Relaxed structures from a DFT study of an adatom of Bi on free-standing monolayer h-BN

They can include metastable forms and reference structures, such as a clean host or a free molecule. Learned potentials proposed many of the starting structures, and made any amorphous part.

A slab (B81BiN81, net moment 3 μB), relaxed in HSE06:
163
Lattice="22.4557 0 0 -11.2278 19.4472 0 0 0 16" pbc="T T F"
B 4.999 0.009 5.847
N -7.476 18.736 5.848
N -4.981 18.736 5.847
B 0.009 0.009 5.864
B 2.504 0.009 5.852
B 7.494 0.009 5.851
B 9.989 0.009 5.862
B 12.484 0.009 5.874
B 14.98 0.009 5.883
B 17.475 0.009 5.884
B 19.97 0.009 5.877
N 0.009 1.449 5.865
N 2.504 1.449 5.854
N 4.999 1.449 5.852
N 7.494 1.449 5.858
N 9.989 1.449 5.868
N 12.484 1.449 5.878
N 14.98 1.449 5.884
N 17.475 1.449 5.883
N 19.97 1.449 5.876
B -1.239 2.17 5.874
B 1.256 2.17 5.864
B 3.752 2.17 5.859
B 6.247 2.17 5.862
B 8.742 2.17 5.869
B 11.237 2.17 5.879
B 13.732 2.17 5.886
B 16.227 2.17 5.887
B 18.722 2.17 5.883
N -1.238 3.61 5.883
N 1.257 3.61 5.876
N 3.752 3.61 5.874
N 6.247 3.61 5.878
N 8.742 3.61 5.885
N 11.237 3.61 5.892
N 13.732 3.61 5.896
N 16.227 3.61 5.895
N 18.722 3.61 5.89
B -2.486 4.33 5.891
B 0.009 4.33 5.886
B 2.504 4.33 5.883
B 4.999 4.33 5.885
B 7.494 4.33 5.891
B 9.989 4.33 5.897
B 12.484 4.33 5.901
B 14.98 4.33 5.901
B 17.475 4.33 5.897
N -2.486 5.771 5.902
N 0.009 5.771 5.9
N 2.504 5.771 5.901
N 4.999 5.771 5.905
N 7.494 5.771 5.911
N 9.989 5.771 5.915
N 12.484 5.771 5.915
N 14.98 5.771 5.912
N 17.475 5.771 5.907
B -3.734 6.491 5.908
B -1.238 6.491 5.906
B 1.257 6.491 5.907
B 3.752 6.491 5.911
B 6.247 6.491 5.917
B 8.742 6.491 5.922
B 11.237 6.491 5.922
B 13.732 6.491 5.919
B 16.227 6.491 5.913
N -3.734 7.932 5.915
N -1.238 7.932 5.915
N 1.257 7.932 5.919
N 3.752 7.932 5.927
N 6.247 7.932 5.934
N 8.742 7.932 5.936
N 11.237 7.932 5.934
N 13.732 7.932 5.927
N 16.227 7.932 5.92
B -4.981 8.652 5.917
B -2.486 8.652 5.915
B 0.009 8.652 5.919
B 2.504 8.652 5.927
B 4.999 8.652 5.936
B 7.494 8.652 5.94
B 9.989 8.652 5.939
B 12.485 8.652 5.932
B 14.98 8.652 5.924
N -4.981 10.092 5.914
N -2.486 10.092 5.914
N 0.009 10.092 5.921
N 2.504 10.092 5.933
N 4.999 10.092 5.943
N 7.494 10.092 5.947
N 9.989 10.092 5.943
N 12.485 10.092 5.933
N 14.98 10.092 5.922
B -6.229 10.813 5.913
B -3.734 10.813 5.909
B -1.238 10.813 5.914
B 1.257 10.813 5.925
B 3.752 10.813 5.937
B 6.247 10.813 5.945
B 8.742 10.813 5.944
B 11.237 10.813 5.935
B 13.732 10.813 5.923
N -6.229 12.253 5.902
N -3.734 12.253 5.899
N -1.238 12.253 5.906
N 1.257 12.253 5.92
N 3.752 12.253 5.933
N 6.247 12.253 5.941
N 8.742 12.253 5.938
N 11.237 12.253 5.927
N 13.732 12.253 5.913
B -7.476 12.974 5.899
B -4.981 12.974 5.892
B -2.486 12.974 5.895
B 0.009 12.974 5.907
B 2.504 12.974 5.921
B 4.999 12.974 5.932
B 7.494 12.974 5.934
B 9.989 12.974 5.926
B 12.485 12.974 5.912
N -7.476 14.414 5.882
N -4.981 14.414 5.876
N -2.486 14.414 5.881
N 0.009 14.414 5.894
N 2.504 14.414 5.91
N 4.999 14.414 5.921
N 7.494 14.414 5.922
N 9.989 14.414 5.912
N 12.484 14.414 5.896
B -8.724 15.134 5.881
B -6.229 15.134 5.871
B -3.734 15.134 5.871
B -1.238 15.134 5.88
B 1.257 15.134 5.896
B 3.752 15.134 5.909
B 6.247 15.134 5.915
B 8.742 15.134 5.91
B 11.237 15.134 5.896
N -8.724 16.575 5.866
N -6.229 16.575 5.856
N -3.734 16.575 5.858
N -1.238 16.575 5.868
N 1.257 16.575 5.884
N 3.752 16.575 5.897
N 6.247 16.575 5.901
N 8.742 16.575 5.895
N 11.237 16.575 5.881
B -9.971 17.295 5.867
B -7.476 17.295 5.855
B -4.981 17.295 5.852
B -2.486 17.295 5.859
B 0.009 17.295 5.872
B 2.504 17.295 5.886
B 4.999 17.295 5.895
B 7.494 17.295 5.893
B 9.989 17.295 5.882
N -9.971 18.736 5.858
N -2.486 18.736 5.854
N 0.009 18.736 5.867
N 2.504 18.736 5.88
N 4.999 18.736 5.886
N 7.494 18.736 5.883
N 9.989 18.736 5.873
Bi 3.532 1.445 10.153

A slab (B81BiN81, charge +2, net moment 1 μB), relaxed in HSE06:
163
Lattice="22.4557 0 0 -11.2278 19.4472 0 0 0 16" pbc="T T F"
B 7.486 0 6.541
B 9.981 0.002 6.514
B 12.475 0 6.548
N 7.486 1.441 6.53
N 9.981 1.441 6.503
N 12.475 1.441 6.537
B 8.735 2.16 6.503
B 11.226 2.16 6.506
N 6.238 3.602 6.535
N 8.733 3.602 6.487
N 11.228 3.602 6.49
N 13.723 3.602 6.545
B 7.485 4.321 6.499
B 9.981 4.324 6.477
B 12.476 4.321 6.505
N 4.991 5.763 6.536
N 7.486 5.762 6.486
N 9.981 5.762 6.468
N 12.475 5.762 6.492
N 14.97 5.763 6.546
B 6.238 6.484 6.504
B 8.735 6.481 6.474
B 11.226 6.481 6.477
B 13.723 6.484 6.512
N 3.743 7.923 6.534
N 6.238 7.923 6.502
N 8.733 7.923 6.482
N 11.228 7.923 6.484
N 13.723 7.923 6.508
N 16.218 7.923 6.54
B -4.99 8.645 6.543
B 2.495 8.645 6.539
B 4.992 8.642 6.518
B 7.484 8.642 6.499
B 9.98 8.644 6.493
B 12.477 8.642 6.503
B 14.969 8.642 6.523
N -4.99 10.083 6.529
N -2.495 10.083 6.524
N 0 10.083 6.524
N 2.496 10.084 6.527
N 4.991 10.084 6.527
N 7.485 10.083 6.525
N 9.981 10.083 6.525
N 12.476 10.083 6.527
N 14.97 10.084 6.53
B -6.236 10.803 6.534
B -3.744 10.803 6.521
B -1.247 10.805 6.514
B 1.249 10.803 6.521
B 3.742 10.803 6.533
B 6.238 10.804 6.541
B 8.734 10.8 6.545
B 11.227 10.8 6.545
B 13.723 10.803 6.542
N -6.238 12.245 6.549
N -3.743 12.245 6.517
N -1.247 12.244 6.502
N 1.248 12.245 6.518
N 3.743 12.245 6.55
B -4.99 12.966 6.538
B -2.493 12.964 6.508
B -0.001 12.964 6.508
B 2.496 12.966 6.54
N -2.495 14.406 6.512
N 0.001 14.406 6.513
B -3.744 15.125 6.534
B -1.247 15.127 6.511
B 1.249 15.125 6.538
N -3.743 16.567 6.543
N -1.247 16.566 6.516
N 1.248 16.567 6.547
B -2.493 17.286 6.525
B -0.001 17.286 6.527
N -2.495 18.727 6.523
N 0 18.727 6.526
B 4.996 0.002 6.614
B 14.965 0.002 6.628
N 4.992 1.442 6.604
N 14.969 1.442 6.618
B 3.75 2.165 6.639
B 6.24 2.164 6.554
B 13.721 2.164 6.564
N 3.745 3.602 6.611
N 16.216 3.602 6.624
B 2.5 4.326 6.63
B 4.994 4.322 6.558
B 14.967 4.322 6.57
B 17.461 4.326 6.641
N -2.495 5.761 6.643
N 0.001 5.761 6.64
N 2.496 5.762 6.595
N 17.465 5.762 6.604
B -3.744 6.482 6.604
B -1.247 6.484 6.62
B 1.25 6.482 6.599
B 3.743 6.483 6.553
B 16.218 6.483 6.561
N -3.742 7.922 6.566
N -1.247 7.921 6.575
N 1.248 7.922 6.562
B -2.494 8.642 6.554
B -0.001 8.642 6.553
N 6.239 12.244 6.577
N 8.733 12.243 6.593
N 11.228 12.243 6.593
N 13.722 12.244 6.576
B -7.486 12.963 6.577
B 4.991 12.963 6.58
B 7.484 12.959 6.61
B 9.981 12.957 6.624
B 12.477 12.959 6.608
N -7.487 14.406 6.611
N -4.991 14.406 6.554
N 2.497 14.406 6.558
N 4.992 14.406 6.617
B -6.236 15.125 6.592
B 3.741 15.125 6.599
N -6.239 16.567 6.61
N 3.744 16.567 6.621
B -4.989 17.288 6.575
B 2.494 17.288 6.584
N -4.99 18.728 6.577
N 2.495 18.728 6.587
B 2.509 0.006 6.725
B 17.452 0.006 6.738
N 2.498 1.442 6.709
N 17.463 1.442 6.722
B 1.26 2.17 6.737
B 16.211 2.165 6.653
B 18.701 2.17 6.746
N -1.247 3.599 6.735
N 1.25 3.602 6.689
N 18.711 3.602 6.698
B -2.497 4.325 6.693
B 0.003 4.325 6.689
N 7.486 14.404 6.666
N 9.981 14.403 6.692
N 12.475 14.404 6.661
B -8.731 15.122 6.658
B 6.236 15.122 6.666
B 8.732 15.11 6.718
B 11.23 15.11 6.715
N -8.734 16.567 6.703
N 6.24 16.567 6.714
B -7.481 17.287 6.66
B 4.986 17.287 6.673
N -7.484 18.728 6.668
N 4.989 18.728 6.682
N 0.003 1.442 6.827
N 19.958 1.442 6.832
B -1.247 2.173 6.801
N 8.733 16.563 6.812
N 11.228 16.563 6.808
B -9.97 17.28 6.777
B 7.475 17.28 6.785
N -9.978 18.728 6.814
N 7.483 18.728 6.824
B 0.036 0.02 6.899
B 19.925 0.02 6.904
B 9.981 17.244 6.891
N 9.981 18.725 7.127
Bi 9.983 18.715 9.532

A slab (B81BiN81, charge -1, net moment 2 μB), relaxed in r2SCAN+rVV10:
163
Lattice="22.4948 0 0 -11.2474 19.4811 0 0 0 16" pbc="T T F"
B 12.496 -0.001 6.346
B 14.998 -0.001 6.332
B 17.5 -0.002 6.345
N 12.497 1.442 6.339
N 14.997 1.442 6.326
N 17.497 1.442 6.343
B 13.747 2.163 6.328
B 16.249 2.162 6.331
N 11.247 3.607 6.34
N 13.747 3.607 6.322
N 16.247 3.607 6.327
B 12.496 4.328 6.326
B 14.998 4.328 6.322
B 17.5 4.327 6.336
N -2.498 5.772 6.343
N 9.997 5.772 6.334
N 12.497 5.772 6.319
N 14.997 5.772 6.319
N 17.497 5.772 6.327
B -3.746 6.492 6.332
B -1.246 6.491 6.345
B 8.745 6.492 6.338
B 11.245 6.493 6.322
B 13.747 6.494 6.319
B 16.248 6.493 6.322
N -3.748 7.937 6.327
N -1.249 7.937 6.334
N 1.25 7.938 6.341
N 3.749 7.938 6.342
N 6.248 7.937 6.336
N 8.747 7.937 6.324
N 11.247 7.937 6.318
N 13.747 7.937 6.32
N 16.247 7.937 6.323
B -4.998 8.659 6.33
B -2.498 8.658 6.333
B 0.001 8.657 6.338
B 2.499 8.657 6.34
B 4.998 8.657 6.337
B 7.497 8.658 6.328
B 9.996 8.659 6.321
B 12.497 8.66 6.323
B 14.997 8.66 6.328
N -4.998 10.102 6.341
N -2.499 10.102 6.339
N 0 10.102 6.339
N 2.499 10.102 6.338
N 4.998 10.102 6.332
N 7.498 10.101 6.325
N 9.997 10.102 6.325
N 12.497 10.102 6.335
N 14.997 10.102 6.343
B -3.749 10.824 6.348
B -1.249 10.823 6.344
B 1.25 10.823 6.342
B 3.749 10.822 6.337
B 6.248 10.823 6.331
B 8.748 10.824 6.329
B 11.247 10.827 6.339
N 1.25 12.266 6.346
N 3.749 12.266 6.339
N 6.248 12.266 6.333
N 8.747 12.266 6.337
B 2.499 12.987 6.345
B 4.999 12.987 6.337
B 7.498 12.989 6.338
N 2.499 14.43 6.346
N 4.998 14.43 6.338
N 7.497 14.43 6.343
B 3.749 15.152 6.342
B 6.249 15.152 6.341
N 3.749 16.594 6.339
N 6.247 16.594 6.341
B 2.499 17.316 6.343
B 5 17.316 6.338
N 2.499 18.759 6.338
N 4.999 18.759 6.334
B 9.994 -0.002 6.381
N 7.497 1.442 6.444
N 9.997 1.442 6.376
N 19.997 1.442 6.405
B 8.741 2.161 6.402
B 11.244 2.162 6.352
B 18.753 2.161 6.367
N -1.248 3.607 6.405
N 1.25 3.61 6.43
N 3.748 3.61 6.441
N 6.247 3.607 6.431
N 8.747 3.607 6.382
N 18.747 3.607 6.356
B -2.493 4.325 6.367
B 0.006 4.324 6.398
B 2.499 4.325 6.417
B 4.993 4.324 6.416
B 7.492 4.325 6.391
B 9.993 4.327 6.352
N 0.001 5.773 6.36
N 2.499 5.775 6.371
N 4.998 5.773 6.372
N 7.497 5.772 6.357
B 1.251 6.491 6.357
B 3.748 6.491 6.362
B 6.245 6.491 6.355
B -6.249 10.827 6.354
B 13.747 10.828 6.354
N -6.248 12.267 6.378
N -3.748 12.266 6.364
N -1.249 12.266 6.353
N 11.247 12.267 6.359
N 13.747 12.267 6.384
B -7.499 12.995 6.404
B -4.999 12.991 6.383
B -2.5 12.989 6.365
B 0 12.987 6.354
B 9.998 12.991 6.357
B 12.498 12.995 6.393
N -7.498 14.432 6.446
N -4.997 14.43 6.404
N -2.498 14.429 6.376
N 0.001 14.43 6.358
N 9.996 14.43 6.373
N 12.497 14.432 6.433
B -6.25 15.159 6.441
B -3.75 15.154 6.398
B -1.25 15.152 6.371
B 1.249 15.152 6.353
B 8.749 15.154 6.363
B 11.249 15.16 6.417
N -3.746 16.593 6.411
N -1.248 16.594 6.375
N 1.25 16.594 6.352
N 8.745 16.593 6.372
N 11.244 16.594 6.442
B -2.502 17.316 6.398
B -0.001 17.316 6.364
B 7.501 17.316 6.357
B 10.001 17.319 6.417
N -2.499 18.758 6.403
N 0 18.759 6.362
N 7.498 18.758 6.36
N 9.995 18.757 6.43
B -3.756 19.478 6.44
B 8.755 19.478 6.398
N 0 1.443 6.533
B -1.238 2.157 6.451
B 1.264 2.157 6.532
B 3.734 2.158 6.545
B 6.236 2.158 6.483
B -8.748 15.166 6.484
N -6.246 16.594 6.468
B -9.999 17.333 6.546
B -5.003 17.318 6.453
N -4.997 18.757 6.467
B -11.234 19.472 6.533
N 4.998 1.443 6.559
N 2.499 1.457 6.63
N -8.749 16.595 6.56
B -7.498 17.333 6.56
N -10.011 18.753 6.63
N -7.487 18.753 6.644
B -6.263 19.472 6.559
B 2.497 0.002 6.991
Bi 2.484 0.009 9.682

A slab (B81BiN81, charge -1), relaxed in r2SCAN+rVV10:
163
Lattice="22.4948 0 0 -11.2474 19.4811 0 0 0 16" pbc="T T F"
B 9.996 -0.002 6.612
B 12.497 -0.001 6.618
B 14.999 -0.002 6.639
N 7.498 1.442 6.641
N 9.998 1.442 6.618
N 12.497 1.442 6.622
N 14.997 1.442 6.642
B 8.744 2.162 6.629
B 11.246 2.163 6.621
B 13.748 2.163 6.632
N 6.248 3.608 6.649
N 8.748 3.607 6.629
N 11.247 3.607 6.622
N 13.747 3.607 6.632
B 4.995 4.326 6.648
B 7.494 4.327 6.634
B 9.996 4.328 6.624
B 12.497 4.328 6.626
B 14.999 4.328 6.64
N -2.499 5.774 6.646
N 0 5.775 6.639
N 2.499 5.775 6.63
N 4.998 5.774 6.627
N 7.498 5.772 6.624
N 9.997 5.772 6.621
N 12.497 5.772 6.625
N 14.997 5.772 6.634
N 17.497 5.772 6.644
B -3.747 6.493 6.638
B -1.248 6.492 6.632
B 1.25 6.492 6.623
B 3.747 6.492 6.62
B 6.246 6.493 6.621
B 8.746 6.493 6.621
B 11.247 6.494 6.623
B 13.747 6.494 6.628
B 16.248 6.493 6.635
N -3.749 7.937 6.621
N -1.249 7.938 6.609
N 1.25 7.939 6.599
N 3.749 7.938 6.602
N 6.248 7.937 6.611
N 8.747 7.937 6.618
N 11.247 7.937 6.623
N 13.747 7.937 6.626
N 16.247 7.937 6.625
B -4.998 8.659 6.62
B -2.499 8.658 6.609
B 0 8.658 6.595
B 2.499 8.658 6.593
B 4.998 8.658 6.604
B 7.497 8.659 6.615
B 9.997 8.66 6.623
B 12.497 8.661 6.628
B 14.997 8.66 6.625
N -4.998 10.101 6.61
N -2.499 10.102 6.595
N 0 10.102 6.58
N 2.499 10.102 6.582
N 4.998 10.102 6.599
N 7.497 10.101 6.616
N 9.997 10.102 6.628
N 12.497 10.102 6.634
N 14.997 10.102 6.623
B -6.248 10.825 6.616
B -3.749 10.824 6.599
B -1.25 10.823 6.584
B 1.25 10.823 6.579
B 3.749 10.823 6.59
B 6.248 10.824 6.61
B 8.748 10.825 6.627
B 11.247 10.827 6.64
B 13.747 10.827 6.635
N -6.247 12.265 6.614
N -3.748 12.265 6.593
N -1.249 12.266 6.58
N 1.25 12.266 6.578
N 3.748 12.266 6.593
N 6.247 12.265 6.616
N 8.746 12.265 6.636
N 13.747 12.266 6.647
B -7.499 12.992 6.637
B -4.999 12.989 6.604
B -2.5 12.988 6.586
B 0 12.987 6.581
B 2.499 12.987 6.589
B 4.999 12.988 6.61
B 7.498 12.989 6.633
N -7.496 14.429 6.647
N -4.997 14.429 6.604
N -2.498 14.429 6.586
N 0.001 14.43 6.585
N 2.499 14.43 6.597
N 4.997 14.429 6.619
N 7.496 14.429 6.645
B -6.25 15.155 6.634
B -3.75 15.152 6.597
B -1.25 15.152 6.588
B 1.25 15.152 6.595
B 3.75 15.152 6.614
B 6.249 15.152 6.639
N -6.245 16.593 6.646
N -3.747 16.593 6.602
N -1.249 16.594 6.593
N 1.25 16.594 6.603
N 3.748 16.594 6.623
B -5.002 17.316 6.631
B -2.501 17.316 6.601
B -0.001 17.316 6.601
B 2.5 17.316 6.617
B 5.001 17.316 6.642
N -4.996 18.758 6.642
N -2.498 18.758 6.61
N 0 18.759 6.608
N 2.499 18.759 6.623
N 4.998 18.758 6.65
B -3.754 19.479 6.631
N 4.999 1.443 6.705
N 17.496 1.442 6.679
N 19.995 1.443 6.74
B -1.242 2.161 6.738
B 3.741 2.161 6.714
B 6.241 2.16 6.668
B 16.25 2.162 6.659
B 18.753 2.16 6.703
N -1.25 3.611 6.685
N 1.25 3.612 6.68
N 3.749 3.611 6.664
N 16.247 3.607 6.654
N 18.746 3.608 6.679
B -2.495 4.327 6.672
B 0.002 4.327 6.671
B 2.498 4.327 6.661
B 17.5 4.327 6.66
N 11.247 12.266 6.657
B 9.998 12.992 6.657
B 12.497 12.996 6.675
N 9.995 14.429 6.674
N 12.497 14.43 6.714
B -8.747 15.16 6.708
B 8.749 15.155 6.672
B 11.246 15.16 6.723
N 6.246 16.593 6.65
N 8.744 16.593 6.689
B -7.5 17.317 6.728
B 7.501 17.316 6.679
N 7.495 18.758 6.689
B -6.255 19.475 6.702
B 6.253 19.479 6.674
B 8.755 19.476 6.74
N -0.001 1.453 6.784
N 2.501 1.453 6.77
B 1.25 2.162 6.751
N -8.739 16.588 6.763
N 11.239 16.588 6.779
B 10 17.317 6.759
N -7.488 18.755 6.757
N 9.988 18.756 6.788
N -9.997 18.759 6.948
B 2.516 0.008 6.952
B 22.481 0.008 6.967
B 12.499 17.299 6.958
Bi -9.982 18.754 9.422

A slab (B81BiN81, charge -1, net moment 2 μB), relaxed in HSE06:
163
Lattice="22.4557 0 0 -11.2278 19.4472 0 0 0 16" pbc="T T F"
N 0 10.083 6.248
N 2.495 10.084 6.241
B -1.248 10.804 6.249
B 1.247 10.803 6.225
B 3.742 10.803 6.237
N -1.248 12.244 6.22
N 1.247 12.244 6.193
N 3.742 12.245 6.21
B -2.497 12.967 6.25
B -0.001 12.965 6.199
B 2.495 12.965 6.195
B 4.991 12.965 6.236
N 0 14.406 6.196
N 2.495 14.406 6.193
N 4.99 14.406 6.24
B -1.25 15.127 6.231
B 1.247 15.126 6.2
B 3.743 15.126 6.224
N 1.247 16.567 6.222
N 3.743 16.567 6.249
B 9.975 -0.001 6.337
B 12.474 -0.001 6.305
B 14.972 -0.001 6.331
N 12.475 1.44 6.342
N -1.247 7.923 6.34
N 1.247 7.923 6.324
N 3.742 7.924 6.324
N 6.236 7.923 6.341
B -2.494 8.642 6.329
B 0.001 8.642 6.303
B 2.495 8.641 6.295
B 4.989 8.642 6.309
B 7.483 8.643 6.339
N -4.99 10.085 6.337
N -2.495 10.084 6.285
N 4.99 10.084 6.266
N 7.484 10.084 6.313
B -3.743 10.806 6.301
B 6.237 10.804 6.28
B 8.732 10.806 6.337
N -3.743 12.245 6.285
N 6.237 12.245 6.265
N 8.732 12.245 6.337
B -4.992 12.97 6.332
B 7.486 12.967 6.306
N -4.99 14.407 6.348
N -2.495 14.406 6.252
N 7.484 14.406 6.321
B -3.745 15.129 6.313
B 6.239 15.127 6.293
N -3.742 16.566 6.343
N -1.248 16.566 6.254
N 6.237 16.566 6.322
B -2.499 17.287 6.315
B -0.002 17.287 6.253
B 2.495 17.287 6.251
B 4.992 17.287 6.303
N -0.001 18.727 6.29
N 2.495 18.727 6.288
N 4.99 18.727 6.341
B 17.47 -0.002 6.402
N 9.979 1.44 6.371
N 14.971 1.44 6.366
N 17.466 1.44 6.431
B 8.725 2.157 6.421
B 11.224 2.159 6.367
B 13.723 2.159 6.365
B 16.221 2.159 6.407
N 8.731 3.601 6.424
N 11.227 3.601 6.387
N 13.723 3.601 6.388
N 16.219 3.601 6.42
B 7.478 4.317 6.441
B 9.976 4.319 6.403
B 12.474 4.32 6.391
B 14.972 4.32 6.405
B 17.47 4.319 6.439
N -2.494 5.762 6.43
N 0.001 5.763 6.431
N 2.495 5.764 6.426
N 4.989 5.763 6.415
N 7.483 5.762 6.405
N 9.979 5.762 6.396
N 12.475 5.762 6.396
N 14.971 5.762 6.405
N 17.466 5.762 6.419
B -3.739 6.481 6.405
B -1.244 6.48 6.402
B 1.249 6.48 6.395
B 3.741 6.48 6.389
B 6.234 6.48 6.388
B 8.729 6.481 6.389
B 11.226 6.482 6.393
B 13.723 6.483 6.399
B 16.22 6.482 6.404
N -3.742 7.923 6.363
N 8.731 7.923 6.364
N 11.227 7.923 6.385
N 13.723 7.924 6.394
N 16.218 7.923 6.384
B -4.989 8.644 6.361
B 9.979 8.644 6.371
B 12.475 8.645 6.39
B 14.971 8.645 6.387
N 9.98 10.085 6.362
N 12.475 10.085 6.391
N 14.97 10.085 6.381
B -6.238 10.808 6.36
B 11.227 10.808 6.384
B 13.723 10.809 6.397
N -6.238 12.247 6.364
N 11.227 12.246 6.398
N 13.723 12.247 6.417
B -7.486 12.973 6.414
B 9.981 12.97 6.382
B 12.476 12.973 6.433
N 9.979 14.406 6.409
B -6.24 15.134 6.428
B 8.734 15.129 6.384
N 8.731 16.565 6.422
B -4.995 17.289 6.435
B 7.488 17.287 6.392
N -2.496 18.726 6.352
N 7.485 18.726 6.43
B -3.751 19.444 6.432
N 7.484 1.439 6.464
N 19.961 1.439 6.531
B 6.226 2.153 6.533
B 18.72 2.157 6.482
N -1.246 3.601 6.532
N 1.248 3.604 6.549
N 3.742 3.604 6.532
N 6.236 3.601 6.489
N 18.714 3.601 6.474
B -2.488 4.317 6.481
B 0.006 4.317 6.507
B 2.495 4.317 6.507
B 4.983 4.316 6.481
N -7.485 14.407 6.457
N 12.475 14.407 6.481
B -8.732 15.14 6.527
B 11.229 15.134 6.474
N -6.236 16.566 6.475
N 11.225 16.566 6.526
B 9.984 17.289 6.503
N -4.989 18.725 6.478
N 9.978 18.725 6.546
B 8.74 19.444 6.506
N 4.991 1.44 6.632
B -1.236 2.154 6.586
B 3.728 2.153 6.649
N -8.732 16.566 6.628
B -9.981 17.302 6.645
B -7.483 17.302 6.618
B -6.25 19.437 6.62
N 0 1.44 6.676
B 1.263 2.154 6.669
N -7.47 18.718 6.738
B -11.214 19.437 6.668
N 2.497 1.455 6.767
N -9.992 18.718 6.765
B -8.727 19.444 7.12
Bi -8.699 19.425 9.807

A slab (B81BiN81, charge -2, net moment 1 μB), relaxed in r2SCAN+rVV10:
163
Lattice="22.4948 0 0 -11.2474 19.4811 0 0 0 16" pbc="T T F"
B 12.497 -0.001 6.347
N -2.499 5.773 6.337
N 0 5.774 6.333
N 2.5 5.774 6.335
N 4.999 5.773 6.342
N 7.498 5.772 6.347
N 14.997 5.772 6.349
N 17.497 5.772 6.343
B -3.748 6.493 6.335
B -1.249 6.493 6.327
B 1.25 6.493 6.325
B 3.749 6.493 6.33
B 6.248 6.493 6.338
B 8.747 6.494 6.347
B 16.248 6.494 6.345
N -3.748 7.937 6.325
N -1.249 7.937 6.312
N 1.25 7.938 6.308
N 3.749 7.937 6.314
N 6.248 7.937 6.327
N 8.748 7.937 6.345
N 16.247 7.937 6.343
B -4.998 8.659 6.335
B -2.499 8.658 6.316
B 0 8.658 6.305
B 2.5 8.658 6.306
B 4.999 8.658 6.317
B 7.498 8.659 6.336
N -4.998 10.101 6.338
N -2.498 10.101 6.312
N 0.001 10.101 6.299
N 2.499 10.101 6.299
N 4.998 10.101 6.312
N 7.498 10.101 6.338
B -3.749 10.824 6.327
B -1.249 10.823 6.305
B 1.25 10.823 6.298
B 3.749 10.823 6.305
B 6.249 10.824 6.327
N -3.747 12.265 6.334
N -1.249 12.265 6.308
N 1.25 12.265 6.299
N 3.749 12.265 6.307
N 6.247 12.265 6.332
B -2.5 12.988 6.325
B 0 12.987 6.306
B 2.5 12.987 6.305
B 5 12.988 6.323
N -2.498 14.429 6.335
N 0.001 14.43 6.313
N 2.499 14.43 6.312
N 4.998 14.429 6.332
B -1.25 15.151 6.33
B 1.25 15.152 6.317
B 3.75 15.151 6.327
N -1.249 16.594 6.341
N 1.25 16.594 6.327
N 3.749 16.594 6.337
B -0.001 17.316 6.338
B 2.501 17.316 6.336
N 0 18.759 6.346
N 2.5 18.759 6.344
B 9.995 -0.002 6.362
B 15 -0.002 6.357
N 0.001 1.446 6.446
N 4.998 1.443 6.44
N 7.498 1.442 6.397
N 9.998 1.442 6.363
N 12.497 1.443 6.351
N 14.997 1.442 6.359
N 17.497 1.442 6.389
N 19.997 1.443 6.431
B -1.244 2.16 6.419
B 1.25 2.161 6.428
B 3.744 2.16 6.425
B 6.243 2.161 6.405
B 8.745 2.162 6.375
B 11.247 2.163 6.356
B 13.748 2.163 6.354
B 16.25 2.162 6.369
B 18.752 2.161 6.397
N -1.249 3.609 6.375
N 1.25 3.611 6.379
N 3.749 3.609 6.381
N 6.248 3.607 6.376
N 8.748 3.607 6.363
N 11.248 3.607 6.354
N 13.747 3.607 6.353
N 16.247 3.607 6.359
N 18.747 3.607 6.369
B -2.496 4.327 6.361
B 0.002 4.327 6.362
B 2.499 4.327 6.365
B 4.996 4.327 6.367
B 7.496 4.327 6.362
B 9.997 4.329 6.356
B 12.498 4.329 6.353
B 14.998 4.329 6.353
B 17.499 4.328 6.357
N 9.998 5.772 6.351
N 12.498 5.772 6.353
B 11.248 6.495 6.354
B 13.748 6.495 6.354
N 11.248 7.937 6.36
N 13.747 7.937 6.36
B 9.998 8.661 6.358
B 12.498 8.662 6.37
B 14.997 8.661 6.358
N 9.998 10.102 6.37
N 12.497 10.102 6.391
N 14.997 10.102 6.37
B -6.249 10.826 6.362
B 8.749 10.826 6.362
B 11.248 10.83 6.399
B 13.747 10.83 6.399
N -6.247 12.266 6.376
N 8.747 12.266 6.375
N 11.247 12.267 6.432
N 13.748 12.267 6.433
B -7.499 12.994 6.42
B -4.999 12.989 6.363
B 7.499 12.989 6.361
B 9.999 12.994 6.418
N -7.495 14.429 6.447
N -4.996 14.429 6.379
N 7.496 14.429 6.375
N 9.995 14.429 6.444
B -6.251 15.154 6.429
B -3.751 15.152 6.365
B 6.251 15.152 6.36
B 8.751 15.153 6.424
N -3.748 16.594 6.38
N 6.248 16.594 6.374
N 8.746 16.593 6.443
B -5.005 17.314 6.425
B -2.502 17.315 6.366
B 5.002 17.315 6.361
B 7.505 17.314 6.417
N -4.999 18.758 6.44
N -2.5 18.759 6.376
N 5 18.759 6.369
N 7.499 18.758 6.431
B -3.755 19.478 6.405
B 6.255 19.478 6.397
N 2.499 1.446 6.45
B 12.497 13 6.476
N 12.497 14.43 6.549
B -8.746 15.167 6.544
B 11.246 15.167 6.541
N -6.246 16.593 6.45
B -7.51 17.308 6.547
B 10.01 17.308 6.54
N 9.998 18.759 6.548
B -11.233 19.475 6.543
B -8.761 19.475 6.547
B -6.259 19.475 6.483
B 8.759 19.475 6.475
N -8.736 16.588 6.63
N 11.236 16.588 6.624
N -9.997 18.773 6.63
N -7.498 18.759 6.555
B -9.998 17.316 6.971
Bi -9.998 17.316 9.702
